Relaxed structures from a DFT study of an adlayer of SiF on Si-terminated C54-TiSi2(111)

They can include metastable forms and reference structures, such as a clean host or a free molecule. Learned potentials proposed many of the starting structures, and made any amorphous part.

A slab (F14Si62Ti24), relaxed in rev-vdW-DF2 with the first 30 atoms held:
100
Lattice="11.8869 0 0 -3.2621 11.4608 0 0 0 25" pbc="T T F"
Si 0.07 2.651 6
Si 6.014 2.651 6
Si 2.945 6.471 6
Si 8.889 6.471 6
Si -0.123 10.292 6
Si 5.82 10.292 6
Si 3.042 1.896 6.934
Si 8.986 1.896 6.934
Si -0.026 5.716 6.934
Si 5.917 5.716 6.934
Si 2.849 9.536 6.934
Si 8.792 9.536 6.934
Ti 5.072 0.384 7.256
Ti 11.016 0.384 7.256
Ti 2.004 4.204 7.256
Ti 7.947 4.204 7.256
Ti -1.065 8.024 7.256
Ti 4.879 8.024 7.256
Ti -0.968 3.448 8.19
Ti 4.975 3.448 8.19
Ti 1.907 7.269 8.19
Ti 7.85 7.269 8.19
Ti -1.162 11.089 8.19
Ti 4.782 11.089 8.19
Si 1.062 1.936 8.512
Si 7.005 1.936 8.512
Si 3.937 5.757 8.512
Si 9.88 5.757 8.512
Si 0.868 9.577 8.512
Si 6.812 9.577 8.512
Si 4.018 1.208 9.422
Si 9.932 1.225 9.443
Si 0.938 5.021 9.441
Si 6.88 5.02 9.438
Si -2.145 8.849 9.418
Si 3.812 8.844 9.419
Si 8.627 11.11 9.649
Si 2.943 3.443 9.732
Si 8.88 3.46 9.748
Si -0.16 7.277 9.747
Si 5.786 7.269 9.706
Si 2.72 11.087 9.684
Si 2.865 6.511 10.612
Si 8.866 6.52 10.624
Si -0.179 10.338 10.62
Si 5.736 10.315 10.648
Si -0.071 2.655 10.679
Si 5.915 2.668 10.652
Ti 1.788 8.777 10.973
Ti 7.749 8.796 11.037
Ti 2.035 1.182 11.065
Ti 7.946 1.156 11.106
Ti -1.005 5.023 11.098
Ti 4.931 5 11.118
Ti 4.987 0.326 11.927
Ti 10.862 0.388 11.89
Ti 1.921 4.14 11.925
Ti 7.758 4.181 11.895
Ti 4.814 8.02 11.944
Si -2.244 10.391 11.867
Si 6.915 6.543 12.04
Si 3.678 10.21 12.012
Ti -1.21 8.046 12.056
Si 4.038 2.674 12.25
Si 0.927 6.52 12.255
Si 9.87 2.807 12.399
Si 3.4 5.988 12.975
Si 0.742 1.985 13.135
Si 6.674 1.873 13.234
Si 9.504 5.742 13.157
Si 0.782 9.773 13.177
Si 6.865 9.755 13.24
Si 2.812 0.506 13.483
Si 8.84 0.561 13.506
Si -0.219 4.261 13.503
Si 8.627 8.098 13.729
Si 5.781 4.905 13.799
Si 3.59 3.981 14.177
Si -1.444 9.719 14.232
Si 2.925 11.244 14.246
Si -3.15 11.417 14.246
Si 1.135 7.77 14.308
Si 4.73 9.592 14.364
Si 9.273 3.878 14.62
F 5.929 6.316 14.675
Si 3.445 7.614 14.696
F 3.262 1.077 14.942
F 0.392 4.817 14.906
F 9.192 1.074 15.021
Si 7.012 3.347 15.017
F 8.275 7.582 15.23
F 0.304 7.413 15.635
F 3.058 3.742 15.67
F 11.562 0.122 15.782
F -1.097 9.627 15.808
F 2.358 11.257 15.755
F 5.278 9.724 15.898
F 10.044 3.596 16.013
F 3.801 7.012 16.143
F 6.456 2.898 16.458

A slab (F14Si62Ti24), relaxed in rev-vdW-DF2 with the first 30 atoms held:
100
Lattice="11.8869 0 0 -3.2621 11.4608 0 0 0 25" pbc="T T F"
Si 0.07 2.651 6
Si 6.014 2.651 6
Si 2.945 6.471 6
Si 8.889 6.471 6
Si -0.123 10.292 6
Si 5.82 10.292 6
Si 3.042 1.896 6.934
Si 8.986 1.896 6.934
Si -0.026 5.716 6.934
Si 5.917 5.716 6.934
Si 2.849 9.536 6.934
Si 8.792 9.536 6.934
Ti 5.072 0.384 7.256
Ti 11.016 0.384 7.256
Ti 2.004 4.204 7.256
Ti 7.947 4.204 7.256
Ti -1.065 8.024 7.256
Ti 4.879 8.024 7.256
Ti -0.968 3.448 8.19
Ti 4.975 3.448 8.19
Ti 1.907 7.269 8.19
Ti 7.85 7.269 8.19
Ti -1.162 11.089 8.19
Ti 4.782 11.089 8.19
Si 1.062 1.936 8.512
Si 7.005 1.936 8.512
Si 3.937 5.757 8.512
Si 9.88 5.757 8.512
Si 0.868 9.577 8.512
Si 6.812 9.577 8.512
Si 3.988 1.236 9.414
Si 9.931 1.236 9.414
Si 0.911 5.022 9.401
Si 6.855 5.022 9.401
Si -2.147 8.867 9.402
Si 3.796 8.867 9.402
Si -0.169 7.294 9.739
Si 5.774 7.294 9.739
Si 2.695 11.114 9.653
Si 8.638 11.113 9.653
Si 2.918 3.481 9.764
Si 8.862 3.481 9.764
Si 2.94 6.56 10.585
Si 8.883 6.56 10.584
Si -0.167 10.337 10.612
Si 5.776 10.336 10.613
Si 0.023 2.695 10.695
Si 5.966 2.695 10.695
Ti -1.061 4.976 11.02
Ti 4.883 4.976 11.019
Ti 1.816 8.796 11.028
Ti 7.76 8.796 11.029
Ti 2.034 1.163 11.068
Ti 7.978 1.163 11.068
Ti 4.945 0.33 11.898
Ti 10.888 0.33 11.898
Si -2.2 10.346 11.898
Si 3.744 10.345 11.898
Si 0.961 6.554 12.018
Si 6.904 6.553 12.019
Ti 1.891 4.163 12.114
Ti 7.835 4.162 12.112
Ti -1.161 8.022 12.08
Ti 4.782 8.021 12.08
Si 4.007 2.692 12.158
Si 9.952 2.692 12.159
Si 3.483 5.964 13.008
Si 9.426 5.963 13.008
Si 0.726 1.804 13.145
Si 6.67 1.807 13.144
Si 0.912 9.716 13.232
Si 6.856 9.716 13.232
Si 2.844 0.511 13.501
Si 8.786 0.511 13.501
Si 2.748 8.24 13.776
Si 8.691 8.239 13.774
Si -0.218 5.907 13.908
Si 5.725 5.912 13.911
Si 3.622 3.954 14.276
Si 9.567 3.954 14.276
Si -1.272 9.675 14.277
Si 4.672 9.675 14.277
Si -3.177 11.22 14.281
Si 2.767 11.222 14.28
Si 0.047 3.624 14.455
Si 5.989 3.628 14.453
F 3.25 1.171 14.946
F 9.194 1.172 14.945
F 2.374 7.565 15.21
F 8.315 7.566 15.208
F -0.243 6.579 15.382
F 5.698 6.582 15.385
F 5.585 0 15.806
F 3.042 3.904 15.773
F 8.986 3.903 15.772
F -0.926 9.464 15.84
F 5.018 9.465 15.841
F 8.265 11.458 15.806
F 0.428 3.39 15.998
F 6.371 3.392 15.996

A slab (F14Si62Ti24), relaxed in rev-vdW-DF2 with the first 30 atoms held:
100
Lattice="11.8869 0 0 -3.2621 11.4608 0 0 0 25" pbc="T T F"
Si 0.07 2.651 6
Si 6.014 2.651 6
Si 2.945 6.471 6
Si 8.889 6.471 6
Si -0.123 10.292 6
Si 5.82 10.292 6
Si 3.042 1.896 6.934
Si 8.986 1.896 6.934
Si -0.026 5.716 6.934
Si 5.917 5.716 6.934
Si 2.849 9.536 6.934
Si 8.792 9.536 6.934
Ti 5.072 0.384 7.256
Ti 11.016 0.384 7.256
Ti 2.004 4.204 7.256
Ti 7.947 4.204 7.256
Ti -1.065 8.024 7.256
Ti 4.879 8.024 7.256
Ti -0.968 3.448 8.19
Ti 4.975 3.448 8.19
Ti 1.907 7.269 8.19
Ti 7.85 7.269 8.19
Ti -1.162 11.089 8.19
Ti 4.782 11.089 8.19
Si 1.062 1.936 8.512
Si 7.005 1.936 8.512
Si 3.937 5.757 8.512
Si 9.88 5.757 8.512
Si 0.868 9.577 8.512
Si 6.812 9.577 8.512
Si 4.002 1.227 9.418
Si 9.953 1.198 9.428
Si 0.927 5.016 9.447
Si 6.874 5.046 9.43
Si -2.129 8.836 9.411
Si 3.804 8.84 9.427
Si 8.869 3.447 9.718
Si -0.157 7.258 9.701
Si 5.804 7.295 9.739
Si 2.707 11.087 9.678
Si 8.702 11.073 9.707
Si 2.916 3.472 9.776
Si 5.937 2.686 10.636
Si 2.907 6.542 10.636
Si 8.817 6.534 10.63
Si -0.217 10.319 10.642
Si 5.718 10.305 10.623
Si -0.021 2.692 10.677
Ti 2.024 1.14 11.049
Ti 1.767 8.774 10.991
Ti 7.751 8.817 11.026
Ti 7.956 1.136 11.069
Ti -1.06 5.022 11.063
Ti 4.947 5.015 11.132
Ti 10.872 0.318 11.837
Ti 4.954 0.39 11.887
Ti 7.878 4.188 11.929
Ti -1.066 7.984 11.948
Ti 4.857 8.086 12.026
Si 3.627 10.269 12.03
Si 3.957 2.709 12.125
Ti 1.812 4.108 12.101
Si -2.188 10.289 12.137
Si 9.901 2.639 12.153
Si 0.924 6.488 12.209
Si 6.876 6.564 12.178
Si 3.417 5.957 13.016
Si 0.674 1.822 13.087
Si 6.698 2.115 13.105
Si 9.073 6.274 13.184
Si 0.71 9.759 13.18
Si 6.79 9.689 13.267
Si 2.822 0.422 13.529
Si 8.871 0.486 13.521
Si 5.683 4.336 13.627
Si 9.562 4.085 14.01
Si 0.055 4.135 14.098
Si 6.348 0.09 14.202
Si 3.466 3.89 14.231
Si 4.655 9.642 14.285
Si -0.353 7.386 14.431
Si 0.784 0.1 14.749
Si 3.546 7.583 14.674
F 3.527 1.294 14.767
F 9.417 1.103 14.93
F 6.386 5.135 14.866
F 0.141 5.745 15.063
Si 1.474 8.604 15.114
Si 8.256 9.481 15.091
Si 9.362 7.381 15.271
F 0.298 3.387 15.522
F 8.969 3.767 15.476
F 5.847 0.16 15.73
F 3.032 3.785 15.77
F 4.998 9.789 15.879
F 4.234 6.934 15.981
F 0.869 0.66 16.257
F 1.427 9.245 16.587
F 7.624 9.628 16.568
F 8.987 6.75 16.704

A slab (F16Si64Ti24), relaxed in rev-vdW-DF2 with the first 30 atoms held:
104
Lattice="11.8869 0 0 -3.2621 11.4608 0 0 0 25" pbc="T T F"
Si 0.07 2.651 6
Si 6.014 2.651 6
Si 2.945 6.471 6
Si 8.889 6.471 6
Si -0.123 10.292 6
Si 5.82 10.292 6
Si 3.042 1.896 6.934
Si 8.986 1.896 6.934
Si -0.026 5.716 6.934
Si 5.917 5.716 6.934
Si 2.849 9.536 6.934
Si 8.792 9.536 6.934
Ti 5.072 0.384 7.256
Ti 11.016 0.384 7.256
Ti 2.004 4.204 7.256
Ti 7.947 4.204 7.256
Ti -1.065 8.024 7.256
Ti 4.879 8.024 7.256
Ti -0.968 3.448 8.19
Ti 4.975 3.448 8.19
Ti 1.907 7.269 8.19
Ti 7.85 7.269 8.19
Ti -1.162 11.089 8.19
Ti 4.782 11.089 8.19
Si 1.062 1.936 8.512
Si 7.005 1.936 8.512
Si 3.937 5.757 8.512
Si 9.88 5.757 8.512
Si 0.868 9.577 8.512
Si 6.812 9.577 8.512
Si 3.999 1.214 9.45
Si 9.915 1.212 9.434
Si 0.933 5.015 9.408
Si 6.891 5.024 9.415
Si 3.786 8.841 9.429
Si -2.144 8.867 9.418
Si 8.858 3.441 9.69
Si -0.169 7.271 9.656
Si 5.787 7.27 9.678
Si 2.746 11.105 9.702
Si 8.677 11.1 9.671
Si 2.921 3.458 9.773
Si -0.186 10.339 10.594
Si 5.718 10.298 10.614
Si 0.069 2.697 10.65
Si 6.017 2.708 10.705
Si 2.855 6.501 10.715
Si 8.786 6.548 10.683
Ti -1.113 4.955 10.973
Ti 4.858 4.95 10.985
Ti 7.757 8.831 11.047
Ti 1.793 8.781 11.063
Ti 7.966 1.146 11.223
Ti 2.045 1.164 11.184
Ti 10.91 0.364 11.833
Ti -1.117 8.082 11.838
Ti 5.037 0.343 11.894
Ti 7.967 4.33 11.881
Ti 4.792 8.032 11.871
Si 0.739 6.362 12.029
Si 9.872 2.693 12.074
Ti 1.962 4.108 12.125
Si 6.665 6.413 12.132
Si 4.095 2.699 12.221
Si 3.645 10.232 12.248
Si -2.293 10.318 12.177
Si 0.024 10.38 13.077
Si 3.943 5.765 13.227
Si 9.885 5.927 13.168
Si 5.93 10.489 13.218
Si 0.097 2.334 13.254
Si 2.963 7.949 13.643
Si 8.966 8.105 13.622
Si 6.08 1.977 13.657
Si 0.592 8.02 13.803
Si 6.579 8.169 13.765
Si 8.338 2.832 13.961
Si 11.759 0.038 14.18
Si 7.403 5.168 14.28
Si 1.479 5.437 14.296
Si 2.612 11.187 14.319
Si 2.535 2.522 14.406
Si 2.133 0.151 14.785
Si 10.531 3.011 15.06
Si 5.182 5.139 15.143
Si -0.789 5.281 15.079
F 9.366 8.676 15.093
F 3.374 8.391 15.154
Si 4.779 10.966 15.309
Si 4.742 2.856 15.354
F 6.344 8.001 15.357
F 0.256 8.185 15.382
F 1.616 10.741 15.53
F 7.692 11.035 15.521
F 8.215 5.629 15.627
F 2.239 5.695 15.722
F 1.696 2.985 15.77
F 8.448 0.906 15.999
F -0.905 11.365 16.354
F 10.693 2.288 16.482
F 4.995 5.937 16.52
F -1.037 5.971 16.505
F 4.885 9.961 16.532
F 4.95 2.259 16.837

A slab (F16Si64Ti24), relaxed in rev-vdW-DF2 with the first 30 atoms held:
104
Lattice="11.8869 0 0 -3.2621 11.4608 0 0 0 25" pbc="T T F"
Si 0.07 2.651 6
Si 6.014 2.651 6
Si 2.945 6.471 6
Si 8.889 6.471 6
Si -0.123 10.292 6
Si 5.82 10.292 6
Si 3.042 1.896 6.934
Si 8.986 1.896 6.934
Si -0.026 5.716 6.934
Si 5.917 5.716 6.934
Si 2.849 9.536 6.934
Si 8.792 9.536 6.934
Ti 5.072 0.384 7.256
Ti 11.016 0.384 7.256
Ti 2.004 4.204 7.256
Ti 7.947 4.204 7.256
Ti -1.065 8.024 7.256
Ti 4.879 8.024 7.256
Ti -0.968 3.448 8.19
Ti 4.975 3.448 8.19
Ti 1.907 7.269 8.19
Ti 7.85 7.269 8.19
Ti -1.162 11.089 8.19
Ti 4.782 11.089 8.19
Si 1.062 1.936 8.512
Si 7.005 1.936 8.512
Si 3.937 5.757 8.512
Si 9.88 5.757 8.512
Si 0.868 9.577 8.512
Si 6.812 9.577 8.512
Si 4.015 1.21 9.402
Si 9.958 1.21 9.402
Si 0.914 5.037 9.439
Si 6.857 5.037 9.439
Si -2.159 8.841 9.393
Si 3.785 8.841 9.393
Si 2.903 3.443 9.712
Si 8.846 3.443 9.712
Si -0.17 7.295 9.748
Si 5.773 7.295 9.749
Si 2.716 11.093 9.678
Si 8.66 11.093 9.677
Si 2.869 6.51 10.601
Si 8.812 6.51 10.6
Si -0.01 2.706 10.657
Si 5.933 2.706 10.656
Si -0.174 10.31 10.659
Si 5.769 10.31 10.659
Ti 2.03 1.115 10.992
Ti 7.973 1.116 10.992
Ti 1.792 8.775 11.008
Ti 7.735 8.775 11.008
Ti -1.06 5.013 11.064
Ti 4.884 5.013 11.064
Ti 4.986 0.347 11.911
Ti 10.93 0.348 11.911
Ti 1.905 4.179 11.959
Ti 7.848 4.178 11.959
Si -2.23 10.281 11.976
Si 3.713 10.281 11.976
Si 3.93 2.624 12.072
Si 9.873 2.624 12.072
Ti -1.083 8.029 12.101
Ti 4.861 8.03 12.101
Si 0.863 6.486 12.255
Si 6.806 6.485 12.257
Si 0.808 2.072 12.994
Si 6.75 2.071 12.993
Si 3.14 6.244 13.086
Si 9.083 6.243 13.085
Si 0.97 9.718 13.273
Si 6.914 9.719 13.273
Si 2.827 0.443 13.505
Si 8.771 0.443 13.504
Si 3.725 4.057 13.905
Si 9.668 4.056 13.906
Si 0.167 4.431 13.996
Si 6.111 4.427 13.997
Si 0.393 0.091 14.226
Si 6.338 0.09 14.226
Si -1.314 9.603 14.278
Si 4.631 9.603 14.277
Si -0.337 6.762 14.502
Si 5.607 6.76 14.503
F 3.379 1.102 14.887
F 9.32 1.102 14.887
Si 2.38 9.007 15.089
Si 8.322 9.005 15.089
F 3.352 3.721 15.433
F 9.293 3.72 15.433
Si 3.455 6.916 15.366
Si 9.398 6.914 15.367
F 6.483 3.849 15.475
F 0.542 3.852 15.474
F 0.714 7.357 15.639
F 6.657 7.354 15.64
F 0.042 0.533 15.732
F 5.989 0.534 15.732
F -0.728 9.695 15.81
F 5.216 9.692 15.809
F 2.03 9.507 16.568
F 7.973 9.506 16.568
F 3.024 6.155 16.707
F 8.97 6.155 16.71

A slab (F17Si65Ti24), relaxed in rev-vdW-DF2 with the first 30 atoms held:
106
Lattice="11.8869 0 0 -3.2621 11.4608 0 0 0 25" pbc="T T F"
Si 0.07 2.651 6
Si 6.014 2.651 6
Si 2.945 6.471 6
Si 8.889 6.471 6
Si -0.123 10.292 6
Si 5.82 10.292 6
Si 3.042 1.896 6.934
Si 8.986 1.896 6.934
Si -0.026 5.716 6.934
Si 5.917 5.716 6.934
Si 2.849 9.536 6.934
Si 8.792 9.536 6.934
Ti 5.072 0.384 7.256
Ti 11.016 0.384 7.256
Ti 2.004 4.204 7.256
Ti 7.947 4.204 7.256
Ti -1.065 8.024 7.256
Ti 4.879 8.024 7.256
Ti -0.968 3.448 8.19
Ti 4.975 3.448 8.19
Ti 1.907 7.269 8.19
Ti 7.85 7.269 8.19
Ti -1.162 11.089 8.19
Ti 4.782 11.089 8.19
Si 1.062 1.936 8.512
Si 7.005 1.936 8.512
Si 3.937 5.757 8.512
Si 9.88 5.757 8.512
Si 0.868 9.577 8.512
Si 6.812 9.577 8.512
Si 9.957 1.212 9.391
Si 0.904 5.043 9.425
Si 6.871 5.028 9.42
Si -2.139 8.846 9.419
Si 3.794 8.852 9.426
Si 3.959 1.218 9.462
Si 5.796 7.267 9.642
Si 8.861 3.44 9.663
Si 2.874 3.51 9.748
Si -0.171 7.3 9.721
Si 2.691 11.106 9.723
Si 8.677 11.088 9.702
Si -0.008 2.707 10.625
Si 5.953 2.689 10.624
Si 8.85 6.553 10.597
Si -0.257 10.313 10.649
Si 5.73 10.316 10.565
Si 2.918 6.523 10.677
Ti 7.972 1.153 10.976
Ti -1.072 4.989 11.029
Ti 4.948 5.011 11.146
Ti 1.788 8.81 11.072
Ti 7.758 8.818 11.052
Ti 1.958 1.152 11.154
Ti 10.825 0.321 11.823
Ti 4.942 8.085 11.843
Ti 7.93 4.168 11.883
Ti 4.938 0.423 12.043
Si 3.897 2.781 12.024
Si 6.919 6.519 12.038
Ti -1.204 7.957 12.031
Si 3.751 10.367 12.03
Si 9.924 2.635 12.077
Si 0.901 6.559 12.135
Ti 1.755 4.098 12.194
Si -2.234 10.309 12.297
Si 6.995 2.097 13.048
Si 0.45 1.956 13.193
Si 9.023 6.095 13.181
Si 2.861 8.086 13.233
Si 0.577 9.59 13.174
Si 6.538 9.679 13.246
Si 2.771 0.258 13.447
Si 8.739 0.389 13.46
Si 4.425 6.186 13.452
Si 5.922 4.198 13.566
Si 9.308 3.898 14.119
Si -0.222 4.204 14.122
Si 2.194 5.836 14.07
Si -0.636 6.56 14.104
Si 4.878 2.033 14.179
Si 3.309 11.398 14.224
Si -2.156 8.928 14.374
Si 2.792 3.221 14.564
Si 5.843 7.726 14.601
F 3.197 8.764 14.68
F 0.866 9.228 14.745
F 9.355 1.145 14.815
F 6.403 4.672 15.063
Si 8.107 7.182 15.072
Si 7.911 10.26 15.073
Si 0.006 1 15.412
Si 2.287 1.095 15.579
F 8.764 3.616 15.605
F 1.826 6.248 15.585
F 0.304 3.966 15.667
F -0.823 6.863 15.688
F -1.372 9.43 15.726
F 5.275 1.891 15.752
F 3.307 4.129 15.828
F 3.115 11.024 15.762
F 5.224 8.165 16.018
F 7.486 9.739 16.549
F 11.108 1.747 16.591
F 8.251 6.618 16.562
F 3.131 0.615 16.849

A slab (F17Si65Ti24), relaxed in rev-vdW-DF2 with the first 30 atoms held:
106
Lattice="11.8869 0 0 -3.2621 11.4608 0 0 0 25" pbc="T T F"
Si 0.07 2.651 6
Si 6.014 2.651 6
Si 2.945 6.471 6
Si 8.889 6.471 6
Si -0.123 10.292 6
Si 5.82 10.292 6
Si 3.042 1.896 6.934
Si 8.986 1.896 6.934
Si -0.026 5.716 6.934
Si 5.917 5.716 6.934
Si 2.849 9.536 6.934
Si 8.792 9.536 6.934
Ti 5.072 0.384 7.256
Ti 11.016 0.384 7.256
Ti 2.004 4.204 7.256
Ti 7.947 4.204 7.256
Ti -1.065 8.024 7.256
Ti 4.879 8.024 7.256
Ti -0.968 3.448 8.19
Ti 4.975 3.448 8.19
Ti 1.907 7.269 8.19
Ti 7.85 7.269 8.19
Ti -1.162 11.089 8.19
Ti 4.782 11.089 8.19
Si 1.062 1.936 8.512
Si 7.005 1.936 8.512
Si 3.937 5.757 8.512
Si 9.88 5.757 8.512
Si 0.868 9.577 8.512
Si 6.812 9.577 8.512
Si 4.005 1.185 9.419
Si 9.972 1.19 9.415
Si 0.914 5.043 9.427
Si 6.864 5.025 9.407
Si 3.804 8.846 9.416
Si -2.159 8.856 9.448
Si 8.858 3.437 9.667
Si 2.878 3.478 9.716
Si -0.199 7.282 9.66
Si 5.789 7.267 9.673
Si 2.709 11.094 9.783
Si 8.685 11.084 9.762
Si -0.025 2.727 10.622
Si 5.958 2.702 10.598
Si 8.787 6.516 10.604
Si -0.306 10.283 10.607
Si 5.709 10.305 10.632
Si 2.924 6.513 10.668
Ti 7.956 1.144 10.959
Ti 2.005 1.213 10.952
Ti -1.1 4.981 11.01
Ti 1.826 8.803 11.029
Ti 7.698 8.794 11.035
Ti 4.918 4.978 11.094
Ti 7.896 4.177 11.866
Si 0.817 6.554 11.948
Ti -1.282 7.983 11.913
Ti 4.881 8.016 11.909
Ti 10.993 0.304 12.045
Si 3.894 2.714 12.023
Si 9.875 2.604 12.096
Ti 1.847 4.18 12.128
Si 6.875 6.495 12.078
Ti 4.846 0.308 12.161
Si 3.779 10.391 12.196
Si -1.518 10.905 12.642
Si 6.849 2.091 12.894
Si 0.69 2.077 12.966
Si 0.418 9.452 12.985
Si 8.776 0.357 13.268
Si 8.939 6.084 13.338
Si 2.751 8.129 13.323
Si 4.192 5.997 13.377
Si 8.807 9.329 13.381
Si 6.343 9.569 13.398
Si 5.891 4.212 13.571
Si -0.186 4.342 14.019
Si -0.648 6.746 14.02
Si 9.364 3.857 14.072
Si 1.922 5.936 14.088
Si 4.973 1.939 14.27
Si 2.789 3.013 14.354
Si 5.693 7.432 14.591
F 2.881 8.93 14.738
Si 11.501 0.667 14.755
F 8.321 0.799 14.784
F 0.317 9.402 14.931
Si 0.701 11.125 14.916
F 6.386 4.574 15.091
Si 1.964 0.89 15.361
Si 7.892 6.818 15.365
F 8.754 3.434 15.495
F 0.322 3.986 15.539
F 10.839 1.868 15.639
F -0.89 7.124 15.588
Si 6.967 10.324 15.647
F 3.083 3.855 15.715
F 1.86 6.187 15.682
Si 8.768 8.928 15.742
F 5.517 2 15.796
F 4.936 7.904 15.944
F 1.645 10.983 16.199
F 7.953 5.936 16.704
F -1.892 9.376 16.684
F 1.946 1.277 16.93
F 5.981 10.588 16.877

A slab (F17Si65Ti24), relaxed in rev-vdW-DF2 with the first 30 atoms held:
106
Lattice="11.8869 0 0 -3.2621 11.4608 0 0 0 25" pbc="T T F"
Si 0.07 2.651 6
Si 6.014 2.651 6
Si 2.945 6.471 6
Si 8.889 6.471 6
Si -0.123 10.292 6
Si 5.82 10.292 6
Si 3.042 1.896 6.934
Si 8.986 1.896 6.934
Si -0.026 5.716 6.934
Si 5.917 5.716 6.934
Si 2.849 9.536 6.934
Si 8.792 9.536 6.934
Ti 5.072 0.384 7.256
Ti 11.016 0.384 7.256
Ti 2.004 4.204 7.256
Ti 7.947 4.204 7.256
Ti -1.065 8.024 7.256
Ti 4.879 8.024 7.256
Ti -0.968 3.448 8.19
Ti 4.975 3.448 8.19
Ti 1.907 7.269 8.19
Ti 7.85 7.269 8.19
Ti -1.162 11.089 8.19
Ti 4.782 11.089 8.19
Si 1.062 1.936 8.512
Si 7.005 1.936 8.512
Si 3.937 5.757 8.512
Si 9.88 5.757 8.512
Si 0.868 9.577 8.512
Si 6.812 9.577 8.512
Si 3.996 1.203 9.408
Si 9.978 1.199 9.415
Si 0.9 5.04 9.406
Si 6.872 5.013 9.4
Si 3.793 8.843 9.418
Si -2.178 8.866 9.435
Si -0.221 7.313 9.637
Si 8.865 3.438 9.678
Si 2.883 3.483 9.748
Si 5.778 7.261 9.682
Si 2.691 11.086 9.732
Si 8.696 11.106 9.753
Si 5.899 2.655 10.609
Si 2.917 6.528 10.642
Si 8.78 6.505 10.611
Si -0.286 10.3 10.583
Si 5.786 10.339 10.602
Si 0.018 2.719 10.751
Ti 7.943 1.141 10.965
Ti 2.014 1.208 10.962
Ti -1.112 4.972 10.981
Ti 4.904 4.953 11.035
Ti 7.7 8.778 11.042
Ti 1.796 8.83 11.054
Si 0.755 6.542 11.782
Ti 7.901 4.154 11.876
Ti -1.321 8.02 11.927
Ti 11.016 0.334 12.021
Ti 4.871 7.978 11.965
Ti 4.903 0.291 12.09
Si 9.876 2.616 12.085
Ti 1.89 4.284 12.123
Si 6.857 6.442 12.06
Si 3.878 10.371 12.134
Si 3.879 2.633 12.218
Si -1.596 10.789 12.542
Si 6.649 2.007 12.89
Si 8.839 0.506 13.227
Si 1.054 1.941 13.194
Si 4.034 5.925 13.175
Si 2.601 7.972 13.241
Si 0.336 9.512 13.172
Si 9.009 6.144 13.307
Si 6.304 9.658 13.347
Si 8.722 9.315 13.419
Si 5.823 4.135 13.564
Si 0.056 4.033 14.013
Si 9.56 3.978 14.02
Si -0.655 7.075 14.112
Si 1.482 6.093 14.196
Si 2.792 10.862 14.202
Si 3.767 0.877 14.264
Si 3.562 3.931 14.288
Si 5.746 7.51 14.441
Si 11.338 0.645 14.657
F 8.473 1.069 14.729
F 2.883 9.128 14.694
F 0.401 9.425 14.851
F 6.474 4.624 14.996
Si 1.726 0.651 15.313
Si 7.886 6.838 15.328
F 4.604 1.566 15.493
F 8.998 3.681 15.495
F 10.852 1.885 15.603
F 0.376 3.988 15.615
Si 6.859 10.333 15.649
F 2.04 6.108 15.717
F -1.065 7.22 15.684
F 3.203 11.276 15.681
F 3.147 3.707 15.815
F 4.806 7.702 15.755
Si 8.671 8.959 15.799
F 7.854 5.977 16.682
F 1.819 1.347 16.759
F -2.025 9.418 16.782
F 5.791 10.519 16.827

A slab (F17Si65Ti24), relaxed in rev-vdW-DF2 with the first 30 atoms held:
106
Lattice="11.8869 0 0 -3.2621 11.4608 0 0 0 25" pbc="T T F"
Si 0.07 2.651 6
Si 6.014 2.651 6
Si 2.945 6.471 6
Si 8.889 6.471 6
Si -0.123 10.292 6
Si 5.82 10.292 6
Si 3.042 1.896 6.934
Si 8.986 1.896 6.934
Si -0.026 5.716 6.934
Si 5.917 5.716 6.934
Si 2.849 9.536 6.934
Si 8.792 9.536 6.934
Ti 5.072 0.384 7.256
Ti 11.016 0.384 7.256
Ti 2.004 4.204 7.256
Ti 7.947 4.204 7.256
Ti -1.065 8.024 7.256
Ti 4.879 8.024 7.256
Ti -0.968 3.448 8.19
Ti 4.975 3.448 8.19
Ti 1.907 7.269 8.19
Ti 7.85 7.269 8.19
Ti -1.162 11.089 8.19
Ti 4.782 11.089 8.19
Si 1.062 1.936 8.512
Si 7.005 1.936 8.512
Si 3.937 5.757 8.512
Si 9.88 5.757 8.512
Si 0.868 9.577 8.512
Si 6.812 9.577 8.512
Si 4.015 1.196 9.408
Si 9.979 1.182 9.421
Si 0.903 5.04 9.401
Si 6.88 5.021 9.408
Si 3.796 8.839 9.437
Si -2.179 8.861 9.448
Si 8.877 3.431 9.673
Si 2.869 3.476 9.715
Si -0.204 7.321 9.666
Si 5.788 7.259 9.701
Si 2.724 11.087 9.744
Si 8.7 11.095 9.782
Si 5.932 2.682 10.58
Si 8.789 6.526 10.632
Si -0.26 10.277 10.598
Si 5.714 10.308 10.63
Si 2.892 6.529 10.651
Si 0.024 2.717 10.771
Ti 2.018 1.195 10.939
Ti 7.95 1.148 10.96
Ti 4.889 4.95 11.024
Ti -1.112 4.972 10.969
Ti 1.837 8.834 11.142
Ti 7.687 8.793 11.082
Si 0.749 6.531 11.839
Ti 7.932 4.172 11.863
Ti 4.912 0.343 11.979
Si 3.878 2.667 11.973
Ti 4.849 7.936 11.987
Ti -1.276 8.059 11.952
Ti 11.05 0.315 12.077
Si 9.89 2.592 12.095
Si 6.868 6.437 12.124
Ti 1.865 4.23 12.165
Si 3.821 10.388 12.216
Si -1.455 10.808 12.601
Si 6.749 2.065 12.863
Si 3.863 5.834 13.172
Si 8.817 0.468 13.266
Si 1.178 1.855 13.27
Si 9.155 6.183 13.263
Si 0.524 9.565 13.317
Si 6.224 9.649 13.333
Si 8.737 9.414 13.446
Si 5.841 4.216 13.476
Si 2.673 8.105 13.487
Si 9.576 3.978 13.998
Si 0.069 4.009 14.052
Si 1.507 6.093 14.248
Si -0.472 7.339 14.166
Si 4.8 1.663 14.279
Si 3.469 3.745 14.284
Si 5.841 7.452 14.406
F 8.288 0.96 14.743
Si 11.409 0.549 14.771
F 3.086 8.878 14.864
F 6.355 4.681 14.962
Si 1.921 0.642 15.324
Si 7.993 6.814 15.278
F 8.953 3.614 15.432
Si 0.469 10.451 15.52
Si 6.692 10.295 15.631
F 10.87 1.815 15.653
F 5.549 2.02 15.678
F 0.367 3.925 15.651
F -1.032 7.358 15.697
F 2.026 6.054 15.779
F 4.948 7.307 15.753
Si 8.525 8.965 15.841
F 3.181 3.739 15.861
F 1.899 11.05 15.94
F 7.961 5.893 16.589
F 1.968 1.471 16.708
F 0.228 9.433 16.723
F 5.564 10.436 16.756
F -2.333 9.456 16.972
